Relaxed structures from a DFT study of a Si dangling bond (backed by three N) near the interface of SiO2 on Si3N4

They can include metastable forms and reference structures, such as a clean host or a free molecule. Learned potentials proposed many of the starting structures, and made any amorphous part.

A periodic cell (H10N81O75Si97, charge -1), relaxed in r2SCAN:
263
Lattice="11.3 0 0 0 11.3 0 0.0291 0.0511 25.4063" pbc="T T T"
O 6.301 10.145 0.136
Si 6.87 8.624 0.242
N 1.793 6.469 0.339
Si 3.212 9.73 0.307
O 10.503 10.587 0.313
O 8.999 5.901 0.364
N 10.716 7.862 0.42
Si 9.628 2.252 0.679
O 4.993 5.927 0.786
N 4.186 8.366 0.812
O 11.083 2.944 0.921
N 1.671 9.267 0.87
Si 1.152 2.012 1.049
Si 6.124 4.803 1.08
N 3.774 11.147 1.083
N 8.302 3.101 1.281
Si 3.476 3.829 1.319
Si 5.507 10.915 1.28
Si 10.009 6.615 1.412
N 6.264 1.044 1.607
O 2.558 2.533 1.657
N 5.087 3.515 1.717
N 9.257 0.866 1.813
N 6.63 7.966 1.827
Si 10.618 11.126 1.879
N 11.204 5.503 1.995
Si 1.526 6.13 1.963
Si 7.773 1.6 2.068
N 0.674 0.88 2.208
N 2.714 4.958 2.332
N 7.11 5.285 2.425
Si 5.031 8.415 2.377
Si 1.304 9.189 2.573
Si 5.516 2.16 2.722
Si 8.039 3.896 2.798
N 10.979 9.767 2.844
N 5.206 10.057 2.796
N 9.152 7.109 2.899
Si 3.755 11.021 2.885
Si 7.396 6.927 2.957
H 10.266 9.053 2.957
N 1.477 7.539 3.07
N 7.074 2.551 3.402
Si 10.98 4.614 3.455
H 3.62 6.891 3.474
N 2.383 10.18 3.505
N 4.305 1.268 3.628
N 0.879 3.42 3.734
N 9.491 3.843 3.729
N 4.408 7.484 3.688
Si 0.706 1.689 3.832
Si 2.385 4.239 3.852
H 9.722 1.858 4.105
N 10.462 1.262 4.441
Si 9.66 6.718 4.544
N 11.164 5.993 4.635
N 6.827 7.375 4.581
N 2.421 5.666 4.728
Si 1.346 6.917 4.729
N 1.96 1.133 4.897
N 3.434 3.52 4.992
Si 3.524 1.857 5.113
N 8.442 5.548 5.114
Si 1.895 10.705 5.102
H 7.396 2.461 5.205
Si 5.243 7.204 5.168
Si 9.029 4.009 5.457
N 0.33 10.391 5.666
Si 10.285 0.291 5.783
Si 7.788 6.84 5.93
N 9.268 7.773 5.852
N 8.057 2.701 5.952
Si 3.305 4.985 5.97
N 4.869 5.657 6.022
N 1.852 7.698 6.207
N 3.082 10.134 6.227
N 8.919 10.669 6.272
H 10.86 4.975 6.375
H 5.555 10.671 6.403
N 10.185 4.267 6.642
N 5.068 8.27 6.557
N 4.179 1.526 6.682
Si 3.356 8.514 6.801
Si 9.3 9.073 6.914
Si 4.289 11.122 6.97
N 10.75 0.839 7.304
N 2.272 5.164 7.37
Si 5.792 5.262 7.443
N 7.005 6.544 7.401
Si 0.364 10.619 7.383
Si 7.471 2.474 7.551
N 6.066 3.534 7.648
N 7.693 9.154 7.744
Si 1.812 6.792 7.751
Si 7.982 10.889 7.753
N 6.794 0.859 7.914
Si 6.333 8.126 7.873
N 10.761 9.275 7.954
N 1.64 0.189 8.147
Si 4.678 2.542 8.095
Si 10.264 3.775 8.247
N 0.598 3.137 8.267
N 3.166 7.679 8.319
Si 0.538 1.476 8.415
N 8.932 2.691 8.487
Si 1.956 4.059 8.639
N 4.223 10.835 8.693
N 3.272 3.085 8.88
N 4.902 5.54 8.857
N 0.578 6.949 8.939
Si 5.667 0.36 9.245
N 8.881 11.164 9.188
Si 0.219 8.595 9.337
Si 2.597 10.948 9.448
Si 4.29 7.014 9.452
N 5.609 8.145 9.472
Si 9.401 1.465 9.6
N 10.239 4.814 9.584
H 5.277 4.988 9.621
N 5.101 1.852 9.714
H 9.338 5.16 9.902
N 1.704 9.538 9.887
N 11.087 1.258 9.973
N 1.706 4.82 10.165
Si 0.233 5.737 10.225
N 6.475 10.636 10.3
Si 3.568 2.298 10.423
N 2.417 0.993 10.668
Si 8.062 11.163 10.683
N 10.904 8.673 10.915
Si 5.865 9.131 10.86
N 8.429 1.574 10.986
N 3.845 6.505 11.04
Si 0.649 0.857 11.38
Si 2.906 5.03 11.367
Si 1.143 9.202 11.485
Si 9.741 7.446 11.598
N 3.67 3.482 11.715
N 11.185 6.247 11.826
N 4.455 9.188 11.913
O 7.013 8.74 11.964
N 8.708 10.759 12.24
Si 3.741 7.652 12.327
N 0.947 10.687 12.288
N 2.033 8.036 12.444
Si 9.076 1.171 12.497
N 10.777 1.605 12.6
O 2.239 5.436 12.802
O 5.615 4.753 12.931
Si 1.115 6.625 12.923
Si 7.455 9.927 13.018
N 6.096 11.067 13.046
Si 4.539 3.549 13.25
N 9.591 8.136 13.265
Si 4.611 10.254 13.317
H 10.231 8.905 13.441
O 3.263 11.14 13.541
O 5.418 2.253 13.598
O 8.049 1.638 13.694
N 4.654 7.064 13.757
Si 1.697 10.756 13.807
Si 6.011 5.978 13.916
Si 6.511 1.148 13.966
O 7.447 6.765 13.959
Si 0.119 1.903 14.128
O 1.21 3.088 14.177
O 0.817 6.884 14.522
Si 8.456 7.956 14.501
O 0.916 0.584 14.635
O 3.616 3.752 14.621
O 1.505 9.451 14.714
N 7.585 9.455 14.672
N 4.849 9.558 14.908
O 10.278 2.224 15.212
Si 4.512 7.929 15.244
O 6.159 5.162 15.332
Si 2.259 3.297 15.405
Si 1.518 8.021 15.449
O 6.389 0.541 15.487
Si 6.296 10.193 15.63
O 3.042 7.638 15.834
O 9.157 7.797 15.962
O 2.441 1.879 16.239
O 5.617 7.415 16.349
O 1.532 4.357 16.457
Si 6.33 5.989 16.705
Si 10.257 2.005 16.803
O 10.502 5.782 16.824
O 0.818 8.229 16.891
O 8.763 1.554 17.156
Si 9.314 6.804 17.214
O 0.095 0.965 17.267
O 7.833 6.119 17.312
O 6.173 9.964 17.25
Si 1.703 0.9 17.356
Si 0.218 4.668 17.399
O 1.981 10.577 17.483
O 10.597 3.362 17.583
O 5.494 5.158 17.776
Si 1.223 9.254 18.088
O 4.702 2.802 18.366
Si 7.989 1.792 18.541
O 7.297 3.259 18.597
Si 5.846 10.775 18.613
O 6.847 0.71 18.722
O 2.273 1.58 18.723
Si 5.82 3.919 18.738
O 9.679 7.506 18.654
O 11.102 9.713 18.735
O 4.39 0.169 18.756
O 0.61 5.126 18.891
Si 3.839 1.653 19.117
O 2.097 8.406 19.197
Si 9.989 8.843 19.532
O 9.071 1.493 19.7
O 8.571 9.578 19.77
O 6.039 9.845 19.938
O 5.744 4.603 20.197
O 3.84 6.557 20.203
Si 0.742 4.98 20.49
Si 2.511 7.471 20.473
O 3.933 2.119 20.663
O 1.838 3.809 20.716
O 1.322 6.442 20.94
Si 7.38 9.843 20.852
O 10.613 8.739 21.044
Si 4.838 5.608 21.083
Si 8.98 0.989 21.233
O 10.655 4.551 21.28
Si 3.133 3.244 21.501
O 7.678 11.325 21.495
O 10.252 0.064 21.605
O 2.896 8.452 21.72
O 8.96 2.409 22.023
O 3.982 4.548 21.972
O 5.792 6.535 21.979
O 7.278 8.71 22.01
Si 10.845 9.953 22.126
Si 10.042 3.552 22.447
O 1.124 10.258 22.361
O 2.659 2.453 22.805
Si 6.811 7.404 22.874
O 11.282 2.674 22.98
Si 2.193 9.199 22.959
O 8.093 6.486 23.276
O 10.131 9.457 23.486
Si 1.402 2.928 23.67
O 9.332 4.327 23.688
O 1.443 4.611 23.74
O 1.275 8.139 23.784
O 3.671 6.546 23.997
O 3.222 9.824 24.059
Si 8.33 5.361 24.434
N 6.108 7.787 24.39
Si 2.534 5.501 24.571
H 9.53 1.818 24.713
O 1.496 1.865 24.893
O 6.914 4.767 25.011
Si 4.698 7.169 25.129
Si 9.961 9.266 25.079
O 3.353 4.236 25.175
O 8.44 8.885 25.34
Si 1.072 7.987 25.378

A periodic cell (H10N81O75Si97, charge +1), relaxed in r2SCAN:
263
Lattice="11.3 0 0 0 11.3 0 0.0291 0.0511 25.4063" pbc="T T T"
O 6.304 10.151 0.133
Si 6.872 8.63 0.233
N 1.795 6.472 0.332
Si 3.214 9.738 0.299
O 10.507 10.592 0.314
O 9 5.899 0.365
N 10.721 7.869 0.419
Si 9.632 2.258 0.682
O 4.993 5.931 0.788
N 4.186 8.371 0.805
O 11.086 2.95 0.935
N 1.675 9.271 0.868
Si 1.157 2.019 1.05
Si 6.125 4.807 1.078
N 3.777 11.154 1.084
N 8.305 3.103 1.293
Si 3.482 3.833 1.317
Si 5.512 10.92 1.277
Si 10.012 6.62 1.398
N 6.27 1.046 1.62
O 2.557 2.544 1.671
N 5.09 3.52 1.725
N 9.266 0.872 1.825
N 6.629 7.972 1.821
Si 10.622 11.128 1.875
N 11.206 5.51 1.996
Si 1.529 6.133 1.951
Si 7.78 1.6 2.077
N 0.68 0.884 2.214
N 2.722 4.97 2.333
N 7.11 5.29 2.43
Si 5.03 8.421 2.362
Si 1.304 9.193 2.563
Si 5.522 2.165 2.725
Si 8.037 3.9 2.801
N 5.207 10.058 2.797
Si 7.396 6.933 2.941
N 9.153 7.114 2.893
H 10.27 9.053 2.931
N 10.982 9.773 2.852
Si 3.758 11.022 2.877
N 1.477 7.544 3.069
N 7.08 2.553 3.42
Si 10.983 4.615 3.445
H 3.633 6.877 3.454
N 2.385 10.182 3.506
N 4.308 1.268 3.633
N 0.883 3.428 3.742
N 9.495 3.847 3.739
N 4.403 7.488 3.68
Si 0.711 1.698 3.82
Si 2.388 4.245 3.842
H 9.725 1.864 4.07
N 10.466 1.293 4.446
Si 9.659 6.719 4.524
N 11.162 5.994 4.643
N 6.829 7.386 4.58
N 2.417 5.668 4.736
Si 1.342 6.918 4.711
N 1.957 1.143 4.907
N 3.44 3.523 4.989
Si 3.525 1.86 5.098
N 8.439 5.552 5.113
Si 5.244 7.21 5.146
Si 1.892 10.716 5.084
H 7.435 2.449 5.21
Si 9.036 4.021 5.455
N 0.324 10.412 5.666
Si 10.277 0.315 5.769
N 9.271 7.775 5.847
Si 7.787 6.842 5.918
N 8.081 2.703 5.972
Si 3.315 4.981 5.952
N 4.87 5.667 6.021
N 1.85 7.696 6.212
N 3.067 10.143 6.24
N 8.919 10.683 6.274
H 10.85 5.013 6.373
H 5.56 10.676 6.405
N 5.062 8.274 6.554
N 4.175 1.533 6.687
N 10.167 4.324 6.672
Si 3.353 8.522 6.789
Si 9.291 9.082 6.88
Si 4.287 11.128 6.956
N 10.732 0.859 7.311
N 2.283 5.157 7.376
Si 5.798 5.269 7.427
N 7.008 6.553 7.4
Si 0.364 10.653 7.363
Si 7.472 2.49 7.555
N 6.065 3.539 7.651
Si 1.839 6.781 7.725
Si 7.987 10.892 7.748
Si 6.329 8.133 7.843
N 7.7 9.159 7.752
N 6.809 0.866 7.926
N 10.769 9.296 7.947
Si 4.672 2.549 8.084
N 1.63 0.217 8.152
N 0.568 3.169 8.304
Si 10.237 3.814 8.255
N 3.163 7.684 8.327
Si 0.523 1.5 8.41
N 8.927 2.722 8.537
Si 1.956 4.058 8.635
N 4.226 10.839 8.692
N 4.906 5.533 8.85
N 3.26 3.079 8.893
N 0.584 6.946 8.944
Si 5.672 0.371 9.234
N 8.886 11.157 9.198
Si 0.268 8.609 9.261
Si 4.3 7.006 9.434
Si 2.612 10.977 9.421
N 5.614 8.142 9.462
Si 9.408 1.456 9.6
N 10.176 4.912 9.611
H 5.292 4.981 9.608
N 5.103 1.857 9.711
N 1.708 9.538 9.854
N 11.092 1.267 9.983
N 1.702 4.833 10.181
Si 0.246 5.741 10.185
H 9.495 4.601 10.294
N 6.468 10.646 10.307
Si 3.578 2.286 10.423
N 2.424 0.978 10.681
Si 8.057 11.165 10.682
Si 5.853 9.139 10.832
N 10.898 8.71 10.861
N 8.444 1.558 11.005
N 3.872 6.484 11.037
Si 2.945 5.006 11.347
Si 0.659 0.86 11.38
Si 1.241 9.223 11.457
N 3.68 3.467 11.716
N 11.153 6.226 11.885
Si 10.262 7.648 11.942
O 7.031 8.73 11.925
N 4.452 9.183 11.914
Si 3.79 7.629 12.316
N 0.957 10.659 12.282
N 8.693 10.727 12.259
N 2.033 7.976 12.381
Si 9.084 1.154 12.516
N 10.786 1.575 12.613
O 2.244 5.375 12.79
O 5.614 4.744 12.927
Si 1.205 6.579 12.988
Si 7.371 9.95 13.002
N 6.057 11.082 13.036
H 9.7 9.265 13.187
Si 4.535 3.54 13.263
N 9.601 8.246 13.322
Si 4.583 10.259 13.326
O 3.246 11.154 13.535
O 5.424 2.255 13.61
O 8.049 1.614 13.703
N 4.666 7.054 13.755
Si 1.693 10.739 13.825
Si 6.018 5.955 13.92
O 7.478 6.745 13.888
Si 6.506 1.149 13.982
Si 0.119 1.876 14.154
O 1.234 3.036 14.166
O 0.849 6.862 14.541
O 3.613 3.752 14.624
Si 8.383 7.948 14.555
N 7.545 9.44 14.645
O 0.872 0.525 14.653
O 1.57 9.39 14.667
N 4.83 9.549 14.902
O 10.276 2.226 15.215
O 6.211 5.156 15.323
Si 4.522 7.915 15.254
Si 2.261 3.27 15.42
O 6.379 0.524 15.487
Si 1.547 8.011 15.493
Si 6.261 10.189 15.658
O 3.063 7.593 15.852
O 9.145 7.751 15.947
O 2.44 1.847 16.23
O 5.666 7.405 16.311
O 1.52 4.336 16.444
Si 6.346 5.966 16.719
Si 10.244 2.004 16.816
O 10.52 5.783 16.815
O 0.815 8.24 16.895
O 8.748 1.553 17.144
Si 9.325 6.78 17.241
O 0.09 0.968 17.263
O 7.843 6.101 17.324
O 6.14 9.945 17.258
Si 1.696 0.893 17.376
Si 0.221 4.658 17.415
O 1.972 10.57 17.477
O 10.579 3.367 17.583
O 5.474 5.142 17.751
Si 1.218 9.26 18.116
O 4.681 2.796 18.355
Si 7.972 1.788 18.537
O 7.276 3.253 18.575
O 9.687 7.511 18.649
Si 5.827 10.77 18.635
O 6.834 0.699 18.689
O 2.262 1.583 18.728
Si 5.8 3.909 18.737
O 11.089 9.717 18.731
O 4.372 0.164 18.758
O 0.617 5.122 18.894
Si 3.83 1.651 19.129
O 2.095 8.402 19.198
Si 9.982 8.85 19.546
O 9.056 1.491 19.688
O 8.555 9.568 19.761
O 6.03 9.84 19.948
O 5.735 4.611 20.181
O 3.839 6.558 20.203
Si 0.749 4.977 20.503
Si 2.514 7.47 20.485
O 3.941 2.121 20.667
O 1.851 3.812 20.713
O 1.321 6.446 20.941
Si 7.377 9.841 20.861
O 10.613 8.743 21.046
Si 4.839 5.611 21.086
Si 8.976 0.993 21.229
O 10.66 4.547 21.278
Si 3.141 3.244 21.51
O 7.673 11.329 21.484
O 10.248 0.064 21.587
O 2.898 8.461 21.717
O 8.96 2.413 22.012
O 3.992 4.546 21.977
O 5.8 6.537 21.971
O 7.285 8.71 22.014
Si 10.847 9.963 22.127
Si 10.044 3.55 22.448
O 1.126 10.268 22.352
O 2.661 2.448 22.806
Si 6.817 7.401 22.874
O 11.282 2.669 22.98
Si 2.195 9.213 22.955
O 8.097 6.484 23.275
O 10.131 9.468 23.485
Si 1.403 2.926 23.668
O 9.335 4.322 23.69
O 1.447 4.61 23.734
O 1.277 8.151 23.778
O 3.674 6.546 23.992
O 3.223 9.837 24.055
Si 8.333 5.358 24.431
N 6.111 7.788 24.387
Si 2.537 5.5 24.563
H 9.533 1.822 24.719
O 1.499 1.869 24.898
O 6.918 4.766 25.014
Si 4.7 7.17 25.123
Si 9.962 9.272 25.075
O 3.354 4.237 25.176
O 8.444 8.887 25.344
Si 1.076 7.993 25.369

A periodic cell (H10N81O75Si97, net moment 1 μB), relaxed in r2SCAN:
263
Lattice="11.3 0 0 0 11.3 0 0.0291 0.0511 25.4063" pbc="T T T"
O 6.302 10.149 0.135
Si 6.871 8.629 0.238
N 1.794 6.473 0.336
Si 3.213 9.735 0.304
O 10.506 10.591 0.315
O 9 5.901 0.365
N 10.718 7.867 0.42
Si 9.63 2.256 0.679
O 4.993 5.93 0.787
N 4.186 8.37 0.809
O 11.084 2.949 0.928
N 1.673 9.271 0.87
Si 1.154 2.017 1.05
Si 6.124 4.807 1.079
N 3.775 11.152 1.085
N 8.303 3.103 1.285
Si 3.478 3.832 1.319
Si 5.509 10.919 1.279
Si 10.011 6.619 1.405
N 6.266 1.047 1.613
O 2.557 2.54 1.664
N 5.088 3.519 1.721
N 9.261 0.87 1.818
N 6.629 7.971 1.825
Si 10.62 11.128 1.878
N 11.206 5.508 1.996
Si 1.528 6.134 1.958
Si 7.775 1.601 2.071
N 0.677 0.884 2.212
N 2.718 4.965 2.333
N 7.11 5.289 2.427
Si 5.031 8.42 2.37
Si 1.304 9.193 2.569
Si 5.518 2.164 2.723
Si 8.038 3.899 2.797
N 10.98 9.772 2.849
N 5.206 10.06 2.797
Si 7.396 6.931 2.949
N 9.153 7.112 2.896
H 10.267 9.055 2.943
Si 3.756 11.023 2.882
N 1.477 7.543 3.071
N 7.077 2.554 3.41
Si 10.982 4.616 3.449
H 3.625 6.888 3.466
N 2.383 10.183 3.506
N 4.306 1.27 3.631
N 0.881 3.426 3.738
N 9.493 3.846 3.732
N 4.405 7.488 3.685
Si 0.708 1.695 3.827
Si 2.386 4.244 3.848
H 9.722 1.859 4.086
N 10.464 1.278 4.444
Si 9.66 6.719 4.534
N 11.163 5.995 4.639
N 6.828 7.381 4.581
N 2.419 5.669 4.733
Si 1.344 6.919 4.721
N 1.958 1.139 4.903
N 3.436 3.523 4.993
Si 3.524 1.86 5.107
N 8.441 5.551 5.114
Si 1.893 10.711 5.094
H 7.414 2.454 5.206
Si 5.244 7.207 5.157
Si 9.031 4.014 5.453
N 0.327 10.402 5.668
Si 10.282 0.304 5.777
Si 7.788 6.841 5.924
N 9.27 7.775 5.85
N 8.067 2.702 5.961
Si 3.31 4.985 5.963
N 4.87 5.663 6.022
N 1.851 7.698 6.212
N 3.074 10.139 6.234
N 8.919 10.677 6.274
H 10.857 4.988 6.367
H 5.556 10.674 6.407
N 5.066 8.272 6.556
N 4.176 1.53 6.686
N 10.178 4.29 6.651
Si 3.354 8.519 6.797
Si 9.296 9.079 6.898
Si 4.286 11.126 6.965
N 10.741 0.85 7.308
N 2.279 5.165 7.375
Si 5.795 5.266 7.435
N 7.008 6.549 7.402
Si 0.363 10.636 7.374
Si 7.471 2.482 7.552
N 6.065 3.537 7.651
Si 1.825 6.79 7.742
N 7.698 9.156 7.752
Si 7.985 10.892 7.753
N 6.8 0.863 7.92
Si 6.331 8.131 7.857
N 10.763 9.286 7.953
Si 4.675 2.546 8.09
N 1.635 0.203 8.15
Si 10.252 3.791 8.245
N 0.586 3.154 8.278
N 3.165 7.684 8.326
Si 0.533 1.489 8.412
N 8.928 2.709 8.51
Si 1.957 4.06 8.637
N 4.223 10.836 8.695
N 3.267 3.084 8.888
N 4.904 5.537 8.853
N 0.582 6.949 8.945
Si 5.668 0.365 9.24
N 8.883 11.165 9.193
Si 0.24 8.605 9.305
Si 4.295 7.01 9.445
Si 2.602 10.961 9.438
N 5.616 8.141 9.468
Si 9.406 1.464 9.6
N 10.214 4.857 9.59
H 5.275 4.978 9.613
N 5.101 1.855 9.714
N 1.7 9.542 9.875
N 11.091 1.266 9.977
H 9.356 4.851 10.122
N 1.702 4.826 10.171
Si 0.238 5.739 10.207
N 6.472 10.642 10.302
Si 3.572 2.293 10.425
N 2.42 0.986 10.676
Si 8.058 11.173 10.683
Si 5.869 9.133 10.847
N 10.901 8.691 10.895
N 8.438 1.575 10.995
N 3.858 6.492 11.039
Si 0.654 0.86 11.38
Si 2.92 5.019 11.358
Si 1.177 9.211 11.474
N 3.675 3.478 11.717
N 11.16 6.248 11.845
Si 9.958 7.545 11.772
O 7.049 8.733 11.931
N 4.467 9.177 11.916
N 8.709 10.748 12.241
Si 3.763 7.638 12.322
N 0.949 10.675 12.287
N 2.032 8.009 12.409
Si 9.085 1.165 12.504
N 10.786 1.595 12.605
O 2.226 5.411 12.789
O 5.624 4.745 12.929
Si 1.144 6.611 12.946
Si 7.435 9.936 13.007
N 6.089 11.066 13.038
Si 4.543 3.545 13.256
N 9.639 8.176 13.341
Si 4.609 10.251 13.32
H 10.149 9.045 13.486
O 3.263 11.139 13.532
O 5.422 2.248 13.597
O 8.053 1.627 13.696
N 4.665 7.054 13.755
Si 1.702 10.749 13.813
Si 6.026 5.969 13.914
O 7.476 6.759 13.904
Si 6.513 1.145 13.969
Si 0.125 1.893 14.139
O 1.226 3.068 14.172
O 0.835 6.874 14.528
Si 8.429 7.953 14.535
O 0.907 0.56 14.641
O 3.62 3.754 14.622
O 1.533 9.423 14.69
N 7.573 9.447 14.657
N 4.847 9.55 14.903
O 10.282 2.223 15.212
Si 4.522 7.919 15.248
O 6.208 5.164 15.323
Si 2.264 3.289 15.413
O 6.387 0.531 15.483
Si 1.534 8.014 15.466
Si 6.286 10.19 15.641
O 3.055 7.617 15.839
O 9.127 7.778 15.98
O 2.442 1.869 16.237
O 5.645 7.406 16.331
O 1.529 4.354 16.449
Si 6.341 5.974 16.714
Si 10.254 2.005 16.808
O 10.507 5.785 16.822
O 0.819 8.233 16.89
O 8.758 1.556 17.148
Si 9.314 6.788 17.242
O 0.094 0.965 17.263
O 7.834 6.1 17.339
O 6.163 9.954 17.251
Si 1.701 0.896 17.364
Si 0.221 4.667 17.405
O 1.977 10.573 17.476
O 10.593 3.365 17.579
O 5.476 5.139 17.751
Si 1.222 9.256 18.098
O 4.692 2.793 18.362
Si 7.982 1.79 18.537
O 7.286 3.255 18.584
Si 5.841 10.77 18.621
O 6.843 0.703 18.703
O 2.268 1.576 18.727
Si 5.808 3.912 18.733
O 9.685 7.502 18.665
O 11.097 9.711 18.73
O 4.384 0.162 18.757
O 0.615 5.125 18.892
Si 3.835 1.647 19.125
O 2.098 8.405 19.196
Si 9.99 8.846 19.542
O 9.065 1.494 19.693
O 8.568 9.574 19.768
O 6.039 9.841 19.94
O 5.74 4.612 20.182
O 3.84 6.561 20.203
Si 0.747 4.98 20.495
Si 2.512 7.473 20.478
O 3.936 2.117 20.667
O 1.846 3.812 20.714
O 1.323 6.445 20.94
Si 7.381 9.843 20.856
O 10.62 8.745 21.048
Si 4.84 5.611 21.082
Si 8.979 0.993 21.23
O 10.658 4.551 21.278
Si 3.138 3.244 21.505
O 7.676 11.328 21.489
O 10.251 0.068 21.597
O 2.895 8.459 21.718
O 8.96 2.413 22.016
O 3.99 4.546 21.971
O 5.797 6.536 21.974
O 7.282 8.712 22.013
Si 10.848 9.962 22.129
Si 10.043 3.553 22.447
O 1.126 10.269 22.361
O 2.661 2.454 22.806
Si 6.814 7.404 22.874
O 11.282 2.674 22.98
Si 2.194 9.209 22.958
O 8.096 6.487 23.276
O 10.131 9.466 23.486
Si 1.402 2.929 23.669
O 9.334 4.326 23.688
O 1.445 4.613 23.738
O 1.276 8.147 23.781
O 3.673 6.548 23.995
O 3.224 9.831 24.058
Si 8.332 5.361 24.433
N 6.109 7.789 24.388
Si 2.535 5.503 24.568
H 9.533 1.821 24.715
O 1.496 1.87 24.896
O 6.916 4.768 25.012
Si 4.699 7.171 25.126
Si 9.961 9.271 25.078
O 3.353 4.239 25.176
O 8.442 8.888 25.343
Si 1.074 7.992 25.374
